Relaxed structures: In3Bi on amorphous SiO2

The learned potential PET-MAD made the oxide and the electrode by melting and quenching. DFT then relaxed the atoms toward forces of 0.1 eV/Å.

A periodic stack of oxide and electrode (Bi11In32O68Si34), relaxed in r2SCAN:
145
Lattice="10.5 0 0 0 10.5 0 0 0 27.1248" pbc="T T T"
O 6.839 7.208 0.103
O 5.228 5.088 0.373
Si 3.46 8.22 0.472
Si 5.091 3.526 0.764
O 9.279 3.688 0.845
O 6.609 2.964 0.876
Si 0.176 4.534 0.965
Si 5.819 6.423 1.073
O 7.208 9.639 1.179
O 1.493 3.632 1.253
O 4.58 7.427 1.33
O 2.751 9.262 1.468
Si 8.051 2.952 1.633
O 8.47 1.409 1.822
O 2.372 1.323 1.986
O 4.112 3.385 2.058
Si 2.556 2.905 2.233
O 10.468 5.548 2.208
Si 7.995 10.454 2.332
O 6.655 5.998 2.394
Si 2.544 10.351 2.627
O 9.284 9.573 2.708
O 7.768 3.673 3.064
O 1.26 9.908 3.479
O 7.042 0.16 3.618
Si 7.313 5.136 3.601
Si 10.244 6.034 3.729
O 3.778 10.451 3.675
O 2.223 3.293 3.763
O 0.098 7.59 3.809
Si 10.383 9.166 3.811
O 8.682 5.819 4.159
O 4.792 7.285 4.314
O 6.147 4.997 4.74
O 0.811 5.308 4.711
O 0.015 1.651 4.836
Si 2.051 4.316 4.999
Si 6.753 0.116 5.206
Si 4.865 5.888 5.206
Si 3.875 0.192 5.277
O 3.47 5.069 5.269
O 9.87 9.614 5.285
O 5.345 0.884 5.527
O 6.507 9.047 5.625
Si 5.126 8.182 5.673
Si 9.651 0.624 5.828
O 2.599 1.013 5.812
O 8.038 0.796 5.974
Si 1.2 1.811 6.011
O 3.926 9.224 5.991
O 1.611 3.361 6.253
O 5.176 6.794 6.578
O 0.177 1.028 7.079
In 8.243 3.984 8.919
Bi 5.129 4.037 9.193
Bi 2.099 7.722 9.558
Bi 4.088 10.159 9.566
Bi 6.999 0.999 9.666
In 0.565 5.097 9.681
In 5.276 7.15 9.899
In 2.657 2.536 10.023
Bi 9.617 9.752 10.054
Bi 8.424 6.866 10.176
In 10.266 2.23 10.329
In 3.261 5.287 11.34
In 6.506 3.34 11.692
In 0.56 7.836 12.052
In 9.195 4.565 12.168
In 4.289 1.249 12.264
In 5.325 8.924 12.313
In 7.704 0.295 12.59
In 0.187 0.516 13.152
In 8.129 7.74 13.309
In 2.036 2.908 13.549
In 2.813 9.639 13.849
In 3.59 6.782 13.894
In 0.889 5.516 14.298
In 5.298 3.64 14.356
In 8.267 4.563 14.876
In 0.229 8.483 14.912
In 7.696 1.677 15.195
In 4.327 1.161 15.494
In 5.914 6.332 15.552
Bi 6.348 9.408 15.648
In 0.195 1.829 16.067
In 3.111 4.529 16.269
In 8.675 7.185 16.731
In 1.995 10.219 17.011
Bi 10.383 4.579 17.136
In 9.229 10.072 17.234
In 1.692 7.214 17.352
In 7.045 4.115 17.817
Bi 4.694 9.309 18.208
In 6.817 1.008 18.255
Bi 4.05 2.386 18.259
Bi 4.633 6.037 18.394
O 10.467 7.521 19.949
O 0.826 2.106 20.562
O 0.342 4.879 20.77
O 1.563 9.876 20.852
Si 0.516 8.615 21.085
Si 10.339 6.366 21.166
Si 0.238 3.382 21.42
Si 1.486 0.913 21.494
O 9.193 3.057 21.691
O 9.662 9.283 21.672
O 8.853 6.249 21.826
O 2.832 1.646 22.084
O 0.836 7.327 22.107
O 6.651 2.894 22.344
O 3.691 6.966 22.481
O 8.306 0.704 22.629
Si 8.149 2.292 22.639
O 6.494 7.384 22.563
O 0.482 0.723 22.771
O 1.081 3.438 22.817
O 3.494 4.332 22.851
Si 9.632 10.333 22.892
Si 7.805 6.535 23.039
Si 2.618 2.966 23.063
Si 5.043 7.478 23.288
Si 3.445 5.769 23.622
O 7.176 5.194 23.659
Si 6.766 3.665 23.813
O 4.856 8.97 23.862
O 8.15 2.849 24.196
O 8.571 7.28 24.242
O 9.655 9.653 24.333
O 4.801 6.29 24.432
O 2.98 2.476 24.557
O 5.494 3.359 24.721
O 2.216 5.764 24.68
O 4.909 0.767 25.075
Si 9.541 8.241 25.099
Si 4.417 2.277 25.271
O 0.484 7.58 25.292
Si 5.1 9.688 25.287
O 6.614 9.403 25.764
Si 1.417 6.439 25.935
O 4.088 9.09 26.388
O 8.938 8.552 26.566
O 0.497 5.351 26.721
O 4.27 2.641 26.822
O 2.425 7.136 26.991
Si 7.393 8.707 26.996

A periodic stack of oxide and electrode (Bi11In32O68Si34), relaxed in r2SCAN:
145
Lattice="10.5 0 0 0 10.5 0 0 0 27.8812" pbc="T T T"
O 4.6 1.595 0.264
O 7.533 8.434 0.883
Si 8.931 7.611 0.988
O 2.509 0.364 1.237
Si 6.053 8.97 1.198
O 9.905 8.713 1.615
Si 5.162 1.412 1.765
O 5.928 10.489 1.848
O 9.167 6.268 1.899
O 5.547 7.83 2.203
O 5.793 2.84 2.323
O 0.339 0.395 2.422
O 1.301 6.072 2.506
O 3.505 4.455 2.591
Si 1.92 0.743 2.734
O 3.857 1.686 2.823
Si 9.868 9.723 2.853
Si 10.261 5.691 2.973
O 10.205 4.077 3.149
Si 4.408 3.239 3.169
Si 2.666 5.683 3.306
O 8.403 10.316 3.324
O 1.503 2.185 3.442
O 3.684 6.902 3.59
Si 5.208 7.432 3.703
O 2.483 10.127 3.804
Si 0.152 2.835 4.105
O 10.448 8.954 4.151
O 9.28 2.006 4.392
O 6.179 6.335 4.447
O 9.896 6.291 4.426
O 5.426 8.778 4.591
Si 8.306 0.736 4.685
O 4.61 3.513 4.722
O 2.157 5.254 4.758
O 6.76 1.138 5.096
Si 2.755 10.103 5.407
O 3.882 0.8 5.562
O 0.709 3.246 5.587
Si 10.35 9.359 5.712
O 9.049 10.355 5.867
Si 9.749 6.427 6.028
Si 5.428 1.025 6.103
Si 1.59 4.518 6.061
Si 6.533 6.183 6.054
O 1.254 10.123 6.096
O 3.486 8.835 6.172
Si 5.125 8.781 6.201
Si 4.58 3.766 6.33
O 8.148 6.071 6.322
O 10.061 7.963 6.49
O 5.662 4.936 6.628
O 0.443 5.508 6.724
O 3.02 4.084 6.809
O 5.874 7.487 6.81
O 5.242 2.402 6.948
O 5.714 10.127 6.9
In 9.294 1.585 8.437
Bi 8.862 6.31 9.883
Bi 9.694 9.421 9.934
In 6.738 0.509 10.165
In 3.554 4.028 10.18
Bi 2.368 8.459 10.244
In 0.805 2.553 10.363
In 1.143 5.553 10.643
Bi 3.383 0.977 10.672
In 8.3 3.283 10.659
In 6.133 5.373 10.752
In 5.924 8.302 10.997
In 5.573 2.652 11.999
In 3.71 6.375 12.02
In 9.392 0.815 12.131
In 9.456 7.252 12.608
In 1.626 9.017 13.027
In 6.628 10.478 13.243
In 1.606 1.525 13.399
Bi 0.251 4.407 13.608
In 7.59 4.593 13.563
In 3.882 0.126 14.538
Bi 7.151 7.76 14.455
Bi 3.225 4.125 14.742
In 8.882 2.055 14.891
Bi 3.664 7.562 14.853
In 9.788 9.676 14.897
In 5.851 2.377 15.008
In 0.587 7.031 15.218
In 5.945 5.25 15.897
In 9.188 4.69 16.385
In 6.894 10.362 16.425
In 1.291 1.047 16.576
In 2.442 8.808 17.474
In 4.262 0.673 17.645
Bi 2.798 3.38 17.704
In 8.568 8.397 17.679
In 5.31 8.208 17.91
Bi 9.063 1.6 18.002
In 6.252 2.713 18.166
In 0.405 6.835 18.2
Bi 7.166 5.634 18.535
In 0.077 4.023 18.889
O 8.845 8.932 20.595
O 1.241 8.115 21.153
O 6.802 7.422 21.412
Si 10.298 8.813 21.444
O 4.044 7.913 21.648
O 0.188 10.374 21.6
O 2.474 5.892 21.808
Si 7.989 8.417 21.925
Si 2.478 7.498 22.014
O 5.043 5.485 22.06
Si 5.385 7.082 22.158
O 0.81 2.219 22.52
O 9.457 8.014 22.64
O 3.082 3.567 22.72
Si 3.592 5.092 22.69
Si 0.313 0.743 22.93
O 7.252 9.349 23.059
Si 1.658 3.245 23.44
O 2.233 7.789 23.602
O 5.643 7.46 23.718
O 0.791 4.586 23.782
O 9.481 0.671 23.915
O 1.229 10.471 24.075
O 3.616 5.68 24.215
Si 6.546 8.643 24.365
O 1.96 2.532 24.852
Si 2.803 6.93 24.875
Si 10.434 0.001 25.107
O 9.673 6.254 25.081
Si 0.434 5.241 25.243
O 5.553 9.588 25.232
O 7.678 7.991 25.32
O 10.042 9.032 25.634
O 1.631 6.224 25.743
Si 9.184 7.641 25.8
O 3.63 7.89 25.867
O 0.132 1.155 26.244
Si 1.081 2.498 26.213
O 0.293 3.941 26.259
Si 4.406 9.227 26.345
O 3.334 10.431 26.593
O 2.163 2.279 27.388
O 9.281 7.232 27.355
O 5.157 8.943 27.745
Si 3.113 1.027 27.779
